Relaxed structures from a DFT study of an adlayer of N(CH3)2 on Al-terminated Al3Ti(110)

They can include metastable forms and reference structures, such as a clean host or a free molecule. Learned potentials proposed many of the starting structures, and made any amorphous part.

A slab (Al66C10H30N5Ti18), relaxed in rev-vdW-DF2 with the first 48 atoms held:
129
Lattice="10.842 0 0 -2.7105 12.9145 0 0 0 25" pbc="T T F"
Al 1.355 2.152 6
Al 4.066 2.152 6
Al 6.776 2.152 6
Al 9.487 2.152 6
Al -1.355 6.457 6
Al 1.355 6.457 6
Al 4.066 6.457 6
Al 6.776 6.457 6
Al -1.355 10.762 6
Al 1.355 10.762 6
Al 4.066 10.762 6
Al 6.776 10.762 6
Al 0 0 7.355
Ti 2.711 0 7.355
Al 5.421 0 7.355
Ti 8.132 0 7.355
Ti 0 4.305 7.355
Al 2.71 4.305 7.355
Ti 5.421 4.305 7.355
Al 8.132 4.305 7.355
Al 0 8.61 7.355
Ti 2.711 8.61 7.355
Al 5.421 8.61 7.355
Ti 8.131 8.61 7.355
Al 1.355 2.152 8.71
Al 4.066 2.152 8.71
Al 6.776 2.152 8.71
Al 9.487 2.152 8.71
Al -1.355 6.457 8.71
Al 1.355 6.457 8.71
Al 4.066 6.457 8.71
Al 6.776 6.457 8.71
Al -1.355 10.762 8.71
Al 1.355 10.762 8.71
Al 4.066 10.762 8.71
Al 6.776 10.762 8.71
Ti 0 0 10.066
Al 2.711 0 10.066
Ti 5.421 0 10.066
Al 8.132 0 10.066
Al 0 4.305 10.066
Ti 2.71 4.305 10.066
Al 5.421 4.305 10.066
Ti 8.132 4.305 10.066
Ti 0 8.61 10.066
Al 2.711 8.61 10.066
Ti 5.421 8.61 10.066
Al 8.131 8.61 10.066
Al 1.338 2.149 11.426
Al 4.065 2.147 11.421
Al 6.762 2.142 11.426
Al 9.485 2.147 11.426
Al 9.475 6.449 11.406
Al 4.081 6.46 11.351
Al 6.791 6.453 11.402
Al -1.337 10.748 11.408
Al 1.351 10.751 11.423
Al 4.063 10.759 11.413
Al 6.78 10.763 11.396
Al 1.362 6.451 11.461
Ti 2.705 0.014 12.701
Ti 5.409 4.33 12.704
Ti 8.132 8.654 12.712
Ti 8.121 0 12.772
Ti -0.015 4.365 12.752
Ti 2.735 8.6 12.755
Al 8.121 4.312 12.921
Al 0 8.567 12.917
Al 2.697 12.894 12.895
Al 8.132 12.905 12.876
Al 5.447 8.627 12.973
Al 2.69 4.301 13.052
Al 4.096 6.458 13.944
Al 6.763 10.778 14.048
Al 4.038 2.048 14.127
Al 1.359 2.069 14.134
Al 9.446 2.111 14.125
Al 6.769 2.151 14.141
Al 6.741 6.44 14.079
Al 9.465 6.434 14.14
Al 1.387 10.696 14.128
Al 4.071 10.744 14.067
Al -1.365 10.756 14.114
Al 1.406 6.491 14.427
N -0.029 2.04 15.597
N 5.392 2.085 15.623
N 8.035 6.457 15.613
N 0.005 10.687 15.601
H 0.074 4.143 15.796
H 8.034 8.576 15.803
H 5.174 4.188 15.856
H -0.072 8.581 15.859
H 0.044 12.791 15.908
H 2.879 12.904 15.926
H 8.016 12.852 15.902
H 7.969 4.362 15.953
H 3.613 7.358 16.241
N 1.636 6.599 16.278
C 0.056 3.248 16.436
C 7.899 7.682 16.43
C -0.143 0.869 16.486
C 5.551 0.919 16.512
C 5.191 3.277 16.472
C 7.918 5.303 16.521
C 0.024 9.492 16.463
C 0.039 11.859 16.495
H -0.337 6.07 16.76
H 6.894 7.732 16.891
H 9.744 0.9 17.043
H 0.98 3.238 17.045
H 4.229 3.205 17.016
C 2.846 7.012 16.956
H 0.977 9.434 17.02
H 6.49 1.002 17.09
H 10.033 3.312 17.121
H 6.956 5.343 17.06
H 0.94 11.825 17.131
H 0.683 0.861 17.218
H 4.713 0.862 17.227
H 5.999 3.358 17.22
H 8.649 7.691 17.24
H -0.803 9.536 17.192
H -0.843 11.856 17.16
H 8.722 5.308 17.278
C 0.609 6.328 17.255
H 3.289 6.191 17.563
H 2.657 7.859 17.653
H 0.879 5.492 17.938
H 0.417 7.208 17.908

A slab (Al66C12H36N6Ti18), relaxed in rev-vdW-DF2 with the first 48 atoms held:
138
Lattice="10.842 0 0 -2.7105 12.9145 0 0 0 25" pbc="T T F"
Al 1.355 2.152 6
Al 4.066 2.152 6
Al 6.776 2.152 6
Al 9.487 2.152 6
Al -1.355 6.457 6
Al 1.355 6.457 6
Al 4.066 6.457 6
Al 6.776 6.457 6
Al -1.355 10.762 6
Al 1.355 10.762 6
Al 4.066 10.762 6
Al 6.776 10.762 6
Al 0 0 7.355
Ti 2.711 0 7.355
Al 5.421 0 7.355
Ti 8.132 0 7.355
Ti 0 4.305 7.355
Al 2.71 4.305 7.355
Ti 5.421 4.305 7.355
Al 8.132 4.305 7.355
Al 0 8.61 7.355
Ti 2.711 8.61 7.355
Al 5.421 8.61 7.355
Ti 8.131 8.61 7.355
Al 1.355 2.152 8.71
Al 4.066 2.152 8.71
Al 6.776 2.152 8.71
Al 9.487 2.152 8.71
Al -1.355 6.457 8.71
Al 1.355 6.457 8.71
Al 4.066 6.457 8.71
Al 6.776 6.457 8.71
Al -1.355 10.762 8.71
Al 1.355 10.762 8.71
Al 4.066 10.762 8.71
Al 6.776 10.762 8.71
Ti 0 0 10.066
Al 2.711 0 10.066
Ti 5.421 0 10.066
Al 8.132 0 10.066
Al 0 4.305 10.066
Ti 2.71 4.305 10.066
Al 5.421 4.305 10.066
Ti 8.132 4.305 10.066
Ti 0 8.61 10.066
Al 2.711 8.61 10.066
Ti 5.421 8.61 10.066
Al 8.131 8.61 10.066
Al 1.363 2.159 11.414
Al 4.059 2.159 11.414
Al 6.784 2.159 11.414
Al 9.48 2.159 11.414
Al -1.348 6.464 11.414
Al 1.348 6.464 11.414
Al 4.073 6.464 11.414
Al 6.769 6.464 11.414
Al -1.362 10.769 11.414
Al 1.363 10.769 11.414
Al 4.059 10.769 11.414
Al 6.784 10.768 11.414
Ti 0.001 4.271 12.715
Ti 5.422 4.271 12.715
Ti 2.711 8.576 12.715
Ti 8.132 8.576 12.715
Ti 0.001 12.881 12.715
Ti 5.422 12.881 12.715
Al 2.711 4.301 12.92
Al 8.132 4.301 12.92
Al 0.001 8.606 12.92
Al 5.422 8.606 12.92
Al -2.71 12.91 12.92
Al 2.711 12.91 12.92
Al 1.344 2.176 14.126
Al 4.078 2.176 14.127
Al 6.765 2.176 14.126
Al 9.499 2.176 14.127
Al 1.368 6.481 14.127
Al 4.054 6.481 14.126
Al 6.788 6.481 14.127
Al 9.475 6.481 14.126
Al -1.343 10.786 14.127
Al 1.344 10.786 14.126
Al 4.078 10.786 14.127
Al 6.765 10.786 14.126
N 2.71 2.215 15.624
N 8.131 2.216 15.624
N -0.001 6.52 15.624
N 5.42 6.52 15.624
N 2.71 10.825 15.624
N 8.131 10.825 15.625
H -0.001 0.012 15.924
H 5.421 0.013 15.924
H 2.71 0.112 15.909
H 8.131 0.112 15.91
H 2.709 4.317 15.924
H 8.131 4.318 15.924
H -0.001 4.417 15.909
H 5.421 4.417 15.91
H 0 8.622 15.925
H 5.42 8.622 15.924
H 2.709 8.722 15.91
H 8.131 8.722 15.909
C 2.71 1.038 16.505
C 8.132 1.038 16.505
C 2.709 3.386 16.51
C 8.131 3.387 16.51
C 0 5.343 16.505
C 5.421 5.343 16.505
C 0 7.691 16.511
C 5.42 7.691 16.51
C 2.71 9.648 16.505
C 8.131 9.647 16.505
C 2.711 11.996 16.51
C 8.131 11.996 16.511
H 1.819 1.051 17.158
H 3.601 1.052 17.157
H 7.241 1.053 17.159
H 9.023 1.052 17.157
H 1.818 3.369 17.162
H 3.6 3.37 17.162
H 7.241 3.37 17.163
H 9.023 3.37 17.162
H -0.891 5.357 17.158
H 0.891 5.357 17.157
H 4.53 5.357 17.158
H 6.311 5.357 17.158
H -0.891 7.674 17.163
H 0.891 7.674 17.162
H 4.529 7.674 17.162
H 6.311 7.675 17.162
H -1.82 9.661 17.157
H 1.819 9.662 17.158
H 3.601 9.662 17.157
H 7.241 9.661 17.158
H -1.82 11.979 17.162
H 1.82 11.98 17.163
H 3.602 11.98 17.161
H 7.24 11.979 17.162

A slab (Al66C12H36N6Ti18), relaxed in rev-vdW-DF2 with the first 48 atoms held:
138
Lattice="10.842 0 0 -2.7105 12.9145 0 0 0 25" pbc="T T F"
Al 1.355 2.152 6
Al 4.066 2.152 6
Al 6.776 2.152 6
Al 9.487 2.152 6
Al -1.355 6.457 6
Al 1.355 6.457 6
Al 4.066 6.457 6
Al 6.776 6.457 6
Al -1.355 10.762 6
Al 1.355 10.762 6
Al 4.066 10.762 6
Al 6.776 10.762 6
Al 0 0 7.355
Ti 2.711 0 7.355
Al 5.421 0 7.355
Ti 8.132 0 7.355
Ti 0 4.305 7.355
Al 2.71 4.305 7.355
Ti 5.421 4.305 7.355
Al 8.132 4.305 7.355
Al 0 8.61 7.355
Ti 2.711 8.61 7.355
Al 5.421 8.61 7.355
Ti 8.131 8.61 7.355
Al 1.355 2.152 8.71
Al 4.066 2.152 8.71
Al 6.776 2.152 8.71
Al 9.487 2.152 8.71
Al -1.355 6.457 8.71
Al 1.355 6.457 8.71
Al 4.066 6.457 8.71
Al 6.776 6.457 8.71
Al -1.355 10.762 8.71
Al 1.355 10.762 8.71
Al 4.066 10.762 8.71
Al 6.776 10.762 8.71
Ti 0 0 10.066
Al 2.711 0 10.066
Ti 5.421 0 10.066
Al 8.132 0 10.066
Al 0 4.305 10.066
Ti 2.71 4.305 10.066
Al 5.421 4.305 10.066
Ti 8.132 4.305 10.066
Ti 0 8.61 10.066
Al 2.711 8.61 10.066
Ti 5.421 8.61 10.066
Al 8.131 8.61 10.066
Al 4.078 6.46 11.342
Al 1.338 2.149 11.419
Al 6.762 2.146 11.424
Al 9.486 2.146 11.426
Al 4.062 2.152 11.413
Al 9.475 6.447 11.398
Al 6.791 6.453 11.398
Al -1.342 10.741 11.422
Al 1.354 10.75 11.425
Al 4.074 10.755 11.417
Al 6.771 10.758 11.418
Al 1.364 6.452 11.455
Ti 2.7 0.011 12.709
Ti 8.12 0.034 12.729
Ti -0.013 4.367 12.74
Ti 5.413 4.351 12.701
Ti 2.727 8.593 12.746
Ti 8.135 8.633 12.709
Al 5.415 0.001 12.933
Al 8.124 4.309 12.912
Al 0.001 8.553 12.917
Al 5.441 8.634 12.871
Al 8.116 12.895 12.927
Al 2.695 4.319 13.027
Al 4.099 6.479 13.928
Al 1.366 2.097 14.105
Al 4.021 2.082 14.1
Al 9.452 2.119 14.135
Al 9.476 6.423 14.128
Al 6.766 6.452 14.089
Al -1.372 10.721 14.137
Al 1.376 10.687 14.126
Al 4.034 10.731 14.114
Al 6.757 2.174 14.152
Al 6.772 10.701 14.157
Al 1.419 6.467 14.436
N 0.015 2.103 15.591
N 5.334 2.183 15.616
N 8.075 6.386 15.629
N 0.015 10.649 15.611
N 5.36 10.653 15.625
H 0.044 4.213 15.744
H 5.169 4.298 15.779
H -0.04 8.544 15.848
H 7.987 4.277 15.893
H 5.278 8.545 15.854
H 8.04 8.492 15.915
H 0.034 12.747 15.921
H 5.418 12.752 15.938
H 10.826 0.014 15.962
H 5.456 0.101 15.995
N 1.64 6.461 16.297
H 3.733 6.78 16.317
C 0.119 3.331 16.396
C 5.101 3.402 16.415
C 0.012 0.963 16.519
C 5.383 1.048 16.55
C 7.971 5.199 16.495
C 8.009 7.566 16.512
C 0.072 9.448 16.459
C 5.204 9.455 16.467
C 0.047 11.815 16.507
C 5.367 11.82 16.523
H -0.392 6.208 16.741
H 1.093 3.375 16.921
H 4.092 3.377 16.871
C 2.884 6.632 17.009
H 1.045 9.387 16.982
H 4.214 9.46 16.961
H 7.029 5.237 17.068
H 7.073 7.546 17.096
H 0.957 11.792 17.132
H 4.452 11.834 17.142
H 0.917 0.981 17.151
H 4.476 1.025 17.178
H 9.974 1.013 17.185
H 6.258 1.139 17.22
H -0.684 3.367 17.153
H 5.841 3.476 17.231
H 8.799 5.163 17.224
H 8.848 7.57 17.227
H -0.73 9.478 17.218
H -0.826 11.801 17.185
H 6.235 11.774 17.207
C 0.57 6.335 17.255
H 5.98 9.43 17.251
H 3.127 5.749 17.642
H 2.859 7.515 17.688
H 0.711 5.468 17.938
H 0.488 7.23 17.912

A slab (Al66C12H36N6Ti18), relaxed in rev-vdW-DF2 with the first 48 atoms held:
138
Lattice="10.842 0 0 -2.7105 12.9145 0 0 0 25" pbc="T T F"
Al 1.355 2.152 6
Al 4.066 2.152 6
Al 6.776 2.152 6
Al 9.487 2.152 6
Al -1.355 6.457 6
Al 1.355 6.457 6
Al 4.066 6.457 6
Al 6.776 6.457 6
Al -1.355 10.762 6
Al 1.355 10.762 6
Al 4.066 10.762 6
Al 6.776 10.762 6
Al 0 0 7.355
Ti 2.711 0 7.355
Al 5.421 0 7.355
Ti 8.132 0 7.355
Ti 0 4.305 7.355
Al 2.71 4.305 7.355
Ti 5.421 4.305 7.355
Al 8.132 4.305 7.355
Al 0 8.61 7.355
Ti 2.711 8.61 7.355
Al 5.421 8.61 7.355
Ti 8.131 8.61 7.355
Al 1.355 2.152 8.71
Al 4.066 2.152 8.71
Al 6.776 2.152 8.71
Al 9.487 2.152 8.71
Al -1.355 6.457 8.71
Al 1.355 6.457 8.71
Al 4.066 6.457 8.71
Al 6.776 6.457 8.71
Al -1.355 10.762 8.71
Al 1.355 10.762 8.71
Al 4.066 10.762 8.71
Al 6.776 10.762 8.71
Ti 0 0 10.066
Al 2.711 0 10.066
Ti 5.421 0 10.066
Al 8.132 0 10.066
Al 0 4.305 10.066
Ti 2.71 4.305 10.066
Al 5.421 4.305 10.066
Ti 8.132 4.305 10.066
Ti 0 8.61 10.066
Al 2.711 8.61 10.066
Ti 5.421 8.61 10.066
Al 8.131 8.61 10.066
Al 4.079 6.46 11.342
Al 1.339 2.148 11.419
Al 6.762 2.146 11.424
Al 9.486 2.146 11.426
Al 4.063 2.152 11.413
Al 9.476 6.446 11.398
Al 6.792 6.454 11.398
Al -1.341 10.741 11.422
Al 1.355 10.749 11.424
Al 4.075 10.755 11.416
Al 6.771 10.758 11.418
Al 1.365 6.452 11.456
Ti 2.702 0.011 12.709
Ti 8.122 0.034 12.728
Ti -0.011 4.367 12.741
Ti 5.415 4.352 12.702
Ti 2.729 8.593 12.747
Ti 8.136 8.634 12.709
Al 5.416 0.001 12.932
Al 8.126 4.309 12.913
Al 0.003 8.553 12.918
Al 5.443 8.634 12.871
Al 8.118 12.895 12.927
Al 2.697 4.319 13.028
Al 4.102 6.478 13.928
Al 1.369 2.098 14.105
Al 4.025 2.083 14.1
Al 9.455 2.12 14.136
Al 9.478 6.424 14.128
Al 6.768 6.452 14.089
Al -1.37 10.722 14.138
Al 1.379 10.687 14.125
Al 4.037 10.733 14.114
Al 6.76 2.173 14.152
Al 6.774 10.702 14.157
Al 1.422 6.468 14.437
N 0.019 2.104 15.591
N 5.339 2.183 15.615
N 8.077 6.386 15.629
N 0.019 10.649 15.611
N 5.363 10.654 15.626
H 0.048 4.215 15.743
H 5.175 4.299 15.779
H -0.039 8.544 15.848
H 7.993 4.277 15.891
H 5.279 8.546 15.856
H 8.039 8.491 15.916
H 0.038 12.747 15.922
H 5.422 12.753 15.939
H 10.832 0.015 15.964
H 5.458 0.101 15.995
N 1.643 6.465 16.299
H 3.736 6.787 16.317
C 0.124 3.333 16.395
C 5.107 3.403 16.415
C 0.018 0.964 16.52
C 5.387 1.048 16.55
C 7.976 5.198 16.494
C 8.009 7.566 16.512
C 0.077 9.448 16.459
C 5.205 9.456 16.468
C 0.051 11.815 16.507
C 5.37 11.821 16.524
H -0.388 6.211 16.743
H 1.098 3.377 16.919
H 4.098 3.378 16.871
C 2.888 6.634 17.009
H 1.052 9.384 16.978
H 4.216 9.461 16.961
H 7.035 5.234 17.068
H 7.073 7.543 17.097
H 0.962 11.792 17.132
H 4.454 11.836 17.142
H 0.923 0.983 17.151
H 4.478 1.027 17.178
H 9.98 1.015 17.187
H 6.261 1.139 17.221
H -0.679 3.369 17.153
H 5.847 3.475 17.23
H 8.805 5.163 17.221
H 8.847 7.571 17.228
H -0.722 9.479 17.22
H -0.822 11.801 17.185
H 6.237 11.774 17.208
C 0.574 6.335 17.257
H 5.981 9.431 17.253
H 3.132 5.747 17.637
H 2.864 7.513 17.693
H 0.716 5.466 17.937
H 0.492 7.228 17.916

A slab (Al66C12H36N6Ti18), relaxed in rev-vdW-DF2 with the first 48 atoms held:
138
Lattice="10.842 0 0 -2.7105 12.9145 0 0 0 25" pbc="T T F"
Al 1.355 2.152 6
Al 4.066 2.152 6
Al 6.776 2.152 6
Al 9.487 2.152 6
Al -1.355 6.457 6
Al 1.355 6.457 6
Al 4.066 6.457 6
Al 6.776 6.457 6
Al -1.355 10.762 6
Al 1.355 10.762 6
Al 4.066 10.762 6
Al 6.776 10.762 6
Al 0 0 7.355
Ti 2.711 0 7.355
Al 5.421 0 7.355
Ti 8.132 0 7.355
Ti 0 4.305 7.355
Al 2.71 4.305 7.355
Ti 5.421 4.305 7.355
Al 8.132 4.305 7.355
Al 0 8.61 7.355
Ti 2.711 8.61 7.355
Al 5.421 8.61 7.355
Ti 8.131 8.61 7.355
Al 1.355 2.152 8.71
Al 4.066 2.152 8.71
Al 6.776 2.152 8.71
Al 9.487 2.152 8.71
Al -1.355 6.457 8.71
Al 1.355 6.457 8.71
Al 4.066 6.457 8.71
Al 6.776 6.457 8.71
Al -1.355 10.762 8.71
Al 1.355 10.762 8.71
Al 4.066 10.762 8.71
Al 6.776 10.762 8.71
Ti 0 0 10.066
Al 2.711 0 10.066
Ti 5.421 0 10.066
Al 8.132 0 10.066
Al 0 4.305 10.066
Ti 2.71 4.305 10.066
Al 5.421 4.305 10.066
Ti 8.132 4.305 10.066
Ti 0 8.61 10.066
Al 2.711 8.61 10.066
Ti 5.421 8.61 10.066
Al 8.131 8.61 10.066
Al 1.362 2.166 11.43
Al 4.053 2.16 11.432
Al 6.775 2.152 11.42
Al 9.478 2.156 11.425
Al -1.333 6.471 11.411
Al 1.347 6.471 11.397
Al 4.07 6.466 11.444
Al 6.789 6.457 11.357
Al -1.376 10.772 11.401
Al 4.073 10.753 11.356
Al 6.786 10.761 11.399
Al 1.355 10.77 11.463
Ti 0.002 4.285 12.71
Ti 5.429 4.333 12.748
Ti 8.126 8.566 12.699
Ti -0.026 12.858 12.748
Ti 5.406 12.876 12.713
Ti 2.714 8.607 12.755
Al 10.825 0.003 12.94
Al 8.154 4.281 12.874
Al 2.705 4.361 12.92
Al 5.43 8.571 12.947
Al -0.011 8.675 12.921
Al 2.687 12.903 13.04
Al 6.805 6.42 13.971
Al 4.069 10.73 13.951
Al 1.324 2.213 14.138
Al 4.089 2.226 14.117
Al 6.733 2.234 14.107
Al 1.363 6.545 14.094
Al 9.478 6.458 14.103
Al -1.402 10.77 14.135
Al 6.727 10.787 14.073
Al 9.475 2.176 14.163
Al 4.088 6.481 14.316
Al 1.384 10.785 14.446
N 2.733 2.216 15.586
N 8.05 2.227 15.616
N 0 6.531 15.588
N 8.003 10.742 15.617
H 2.66 0.098 15.737
H 7.943 0.118 15.837
H -0.102 8.63 15.831
H 7.962 8.622 15.787
H 8.098 4.33 15.918
H 0.071 4.427 15.889
H 2.825 4.309 15.974
H 7.961 12.837 15.965
N 4.287 6.657 16.155
H 3.111 8.4 16.244
N 1.561 10.842 16.31
C 2.769 0.979 16.388
H 5.522 4.98 16.418
C -0.011 7.727 16.447
C 7.827 9.512 16.419
H 3.673 11.003 16.379
C 7.888 1.026 16.457
C 2.831 3.354 16.517
C 8.013 3.403 16.504
C 0.057 5.357 16.479
C 7.902 11.894 16.531
H -0.494 10.69 16.715
H 3.731 0.89 16.926
C 3.781 7.8 16.88
H 6.81 9.477 16.855
H 6.905 1.042 16.964
C 5.16 5.854 16.98
H 0.923 7.798 17.03
C 2.788 11.068 17.038
H 1.953 0.982 17.134
H 3.77 3.289 17.095
H 7.062 3.43 17.067
H -0.821 5.345 17.15
H 0.963 5.401 17.107
H 6.941 11.863 17.073
H 8.673 0.987 17.232
H 1.99 3.337 17.233
H 8.841 3.359 17.233
H -0.86 7.682 17.151
H 4.603 8.466 17.227
H 8.554 9.48 17.25
C 0.462 10.804 17.245
H 6.049 6.426 17.334
H -2.131 11.878 17.28
H 2.81 12.075 17.514
H 3.22 7.494 17.792
H 4.639 5.488 17.891
H 2.93 10.326 17.852
H 0.399 11.726 17.864
H 0.554 9.959 17.962

A slab (Al66C14H42N7Ti18), relaxed in rev-vdW-DF2 with the first 48 atoms held:
147
Lattice="10.842 0 0 -2.7105 12.9145 0 0 0 25" pbc="T T F"
Al 1.355 2.152 6
Al 4.066 2.152 6
Al 6.776 2.152 6
Al 9.487 2.152 6
Al -1.355 6.457 6
Al 1.355 6.457 6
Al 4.066 6.457 6
Al 6.776 6.457 6
Al -1.355 10.762 6
Al 1.355 10.762 6
Al 4.066 10.762 6
Al 6.776 10.762 6
Al 0 0 7.355
Ti 2.711 0 7.355
Al 5.421 0 7.355
Ti 8.132 0 7.355
Ti 0 4.305 7.355
Al 2.71 4.305 7.355
Ti 5.421 4.305 7.355
Al 8.132 4.305 7.355
Al 0 8.61 7.355
Ti 2.711 8.61 7.355
Al 5.421 8.61 7.355
Ti 8.131 8.61 7.355
Al 1.355 2.152 8.71
Al 4.066 2.152 8.71
Al 6.776 2.152 8.71
Al 9.487 2.152 8.71
Al -1.355 6.457 8.71
Al 1.355 6.457 8.71
Al 4.066 6.457 8.71
Al 6.776 6.457 8.71
Al -1.355 10.762 8.71
Al 1.355 10.762 8.71
Al 4.066 10.762 8.71
Al 6.776 10.762 8.71
Ti 0 0 10.066
Al 2.711 0 10.066
Ti 5.421 0 10.066
Al 8.132 0 10.066
Al 0 4.305 10.066
Ti 2.71 4.305 10.066
Al 5.421 4.305 10.066
Ti 8.132 4.305 10.066
Ti 0 8.61 10.066
Al 2.711 8.61 10.066
Ti 5.421 8.61 10.066
Al 8.131 8.61 10.066
Al 4.088 2.148 11.422
Al 6.759 2.145 11.391
Al 9.471 2.152 11.351
Al -1.338 6.465 11.391
Al 1.333 6.462 11.422
Al 6.792 6.457 11.351
Al -1.372 10.774 11.39
Al 4.082 10.75 11.39
Al 1.371 2.165 11.455
Al 4.05 6.444 11.455
Al 1.355 10.762 11.455
Al 6.776 10.762 11.48
Ti 8.134 0.016 12.694
Ti -0.017 4.235 12.731
Ti 5.438 4.374 12.731
Ti 8.129 8.594 12.694
Ti 2.727 0.021 12.764
Ti 2.694 8.589 12.764
Al 0.003 0.059 12.877
Al 5.418 8.551 12.877
Al -0.015 8.662 12.915
Al 2.725 12.862 12.914
Al 8.132 4.305 12.97
Al 2.711 4.305 13.075
Al 6.832 2.084 14.027
Al 9.456 2.122 13.956
Al 6.808 6.488 13.956
Al 9.431 6.525 14.027
Al 4.009 10.629 14.046
Al -1.298 10.896 14.046
Al 4.063 2.098 14.11
Al 1.358 6.511 14.111
Al 6.776 10.762 14.256
Al 1.355 10.763 14.391
Al 1.33 2.099 14.46
Al 4.091 6.509 14.46
N 5.528 2.224 15.51
H -0.201 4.263 15.498
H 5.622 4.346 15.499
N -0.107 6.385 15.511
N 5.268 10.619 15.568
N 8.285 10.905 15.567
H 5.949 8.632 15.848
H 7.605 12.893 15.847
H 8.433 8.822 15.898
H 5.12 12.702 15.899
H 5.437 0.185 16.058
H -0.016 8.424 16.059
C 5.697 3.509 16.207
C -0.275 5.1 16.207
N 1.162 2.232 16.322
N 4.26 6.377 16.322
N 1.355 10.763 16.267
C 5.325 9.376 16.363
C 8.227 12.148 16.362
C 5.596 1.165 16.525
H 9.89 2.2 16.493
H 6.374 6.407 16.491
C -0.175 7.444 16.526
H 2.365 8.932 16.492
H 4.339 8.921 16.509
C 8.518 9.76 16.467
C 5.035 11.764 16.468
H -1.629 12.601 16.51
H 0.344 12.594 16.492
H 3.227 2.435 16.607
H 2.194 6.18 16.608
H 6.688 3.553 16.7
H 9.577 5.055 16.701
H -1.322 9.817 16.916
H 4.033 11.707 16.917
H 6.58 1.18 17.026
H 4.918 3.64 16.977
H 0.505 4.968 16.976
H -1.16 7.428 17.027
C -0.04 2.206 17.121
C 5.463 6.402 17.12
C 1.977 9.761 17.102
C 0.732 11.765 17.102
C 2.302 2.371 17.195
C 3.12 6.242 17.196
H 4.829 1.323 17.298
H 0.591 7.285 17.3
H 5.768 9.584 17.349
H 7.783 9.747 17.288
H 5.77 11.777 17.288
H 7.783 11.94 17.348
H 2.812 10.179 17.706
H -0.102 11.347 17.706
H -0.09 1.312 17.778
H -0.108 3.081 17.8
H 2.24 3.294 17.813
H 3.18 5.319 17.815
H 5.53 5.527 17.799
H 5.514 7.296 17.776
H 1.258 9.342 17.836
H 1.452 12.184 17.836
H 2.404 1.523 17.909
H 3.021 7.092 17.909

A slab (Al66C14H42N7Ti18), relaxed in rev-vdW-DF2 with the first 48 atoms held:
147
Lattice="10.842 0 0 -2.7105 12.9145 0 0 0 25" pbc="T T F"
Al 1.355 2.152 6
Al 4.066 2.152 6
Al 6.776 2.152 6
Al 9.487 2.152 6
Al -1.355 6.457 6
Al 1.355 6.457 6
Al 4.066 6.457 6
Al 6.776 6.457 6
Al -1.355 10.762 6
Al 1.355 10.762 6
Al 4.066 10.762 6
Al 6.776 10.762 6
Al 0 0 7.355
Ti 2.711 0 7.355
Al 5.421 0 7.355
Ti 8.132 0 7.355
Ti 0 4.305 7.355
Al 2.71 4.305 7.355
Ti 5.421 4.305 7.355
Al 8.132 4.305 7.355
Al 0 8.61 7.355
Ti 2.711 8.61 7.355
Al 5.421 8.61 7.355
Ti 8.131 8.61 7.355
Al 1.355 2.152 8.71
Al 4.066 2.152 8.71
Al 6.776 2.152 8.71
Al 9.487 2.152 8.71
Al -1.355 6.457 8.71
Al 1.355 6.457 8.71
Al 4.066 6.457 8.71
Al 6.776 6.457 8.71
Al -1.355 10.762 8.71
Al 1.355 10.762 8.71
Al 4.066 10.762 8.71
Al 6.776 10.762 8.71
Ti 0 0 10.066
Al 2.711 0 10.066
Ti 5.421 0 10.066
Al 8.132 0 10.066
Al 0 4.305 10.066
Ti 2.71 4.305 10.066
Al 5.421 4.305 10.066
Ti 8.132 4.305 10.066
Ti 0 8.61 10.066
Al 2.711 8.61 10.066
Ti 5.421 8.61 10.066
Al 8.131 8.61 10.066
Al 4.082 6.451 11.342
Al 6.761 2.14 11.411
Al 9.494 2.152 11.405
Al 1.357 6.45 11.437
Al 6.793 6.447 11.397
Al 9.469 6.446 11.389
Al 4.072 10.749 11.407
Al -1.336 10.757 11.404
Al 1.353 10.76 11.425
Al 6.777 10.758 11.406
Al 1.343 2.159 11.487
Al 4.06 2.162 11.474
Ti 8.139 0.001 12.717
Ti 5.42 4.332 12.726
Ti 2.728 8.57 12.727
Ti 8.131 8.637 12.673
Ti 2.714 0.068 12.788
Ti -0.014 4.377 12.752
Al 5.441 8.612 12.829
Al 2.695 4.332 12.907
Al 8.125 4.322 12.941
Al -0.01 8.535 12.864
Al 2.703 12.89 12.932
Al -2.698 12.909 12.959
Al 4.092 6.477 13.928
Al 6.83 2.096 14.087
Al 9.457 2.119 14.069
Al 6.751 6.479 14.077
Al 9.458 6.454 14.108
Al 1.415 10.587 14.088
Al -1.394 10.677 14.061
Al 4.062 10.702 14.099
Al 6.775 10.653 14.12
Al 4.089 2.133 14.439
Al 1.379 2.281 14.442
Al 1.367 6.585 14.426
H 3.282 4.765 15.547
N 0.001 10.628 15.495
N 8.063 6.541 15.61
N 5.392 10.509 15.6
H 0.107 12.722 15.558
N 5.667 1.921 15.691
N -0.211 2.084 15.68
H 5.265 8.398 15.801
N 2.776 2.729 15.887
H -0.401 4.178 15.899
H 7.954 4.466 15.915
H -0.135 8.571 15.932
H 8.029 8.652 15.865
H 3.056 12.725 15.863
H 5.506 12.568 15.995
H 7.881 12.899 15.951
H 5.707 4 16.068
C 2.894 4.122 16.346
N 1.463 6.761 16.29
H 3.485 7.319 16.334
C 0.032 11.87 16.258
C 5.184 9.306 16.414
C 5.788 0.706 16.501
C 10.463 0.905 16.538
C -0.471 3.268 16.513
C 7.903 5.39 16.501
C 8.021 7.733 16.47
C -0.028 9.524 16.457
C 5.487 11.62 16.547
C 5.873 3.054 16.602
H 1.925 4.521 16.66
H -0.504 6.187 16.701
H 4.181 9.34 16.871
H 0.897 11.894 16.945
H -0.89 11.971 16.862
H 2.372 0.932 16.984
H 9.451 0.914 16.976
H 6.905 3.033 17
H 9.358 3.203 16.95
H 6.925 5.446 17.013
C 2.641 7.158 17.018
H 0.911 9.495 17.038
H 6.736 0.733 17.06
C 2.642 1.969 17.147
H 7.109 7.706 17.085
H 4.975 0.632 17.241
H 3.587 4.194 17.198
C 0.416 6.46 17.229
H 8.879 7.743 17.16
H 5.924 9.265 17.23
H -0.866 9.662 17.163
H 6.405 11.529 17.158
H 4.627 11.612 17.239
H 8.68 5.369 17.285
H 0.333 0.903 17.377
H 0.24 3.342 17.351
H 5.198 3.004 17.47
H 2.483 8.101 17.59
H 3.57 2.002 17.738
H 1.863 2.422 17.783
H 2.947 6.393 17.766
H 0.681 5.621 17.915
H 0.189 7.324 17.893
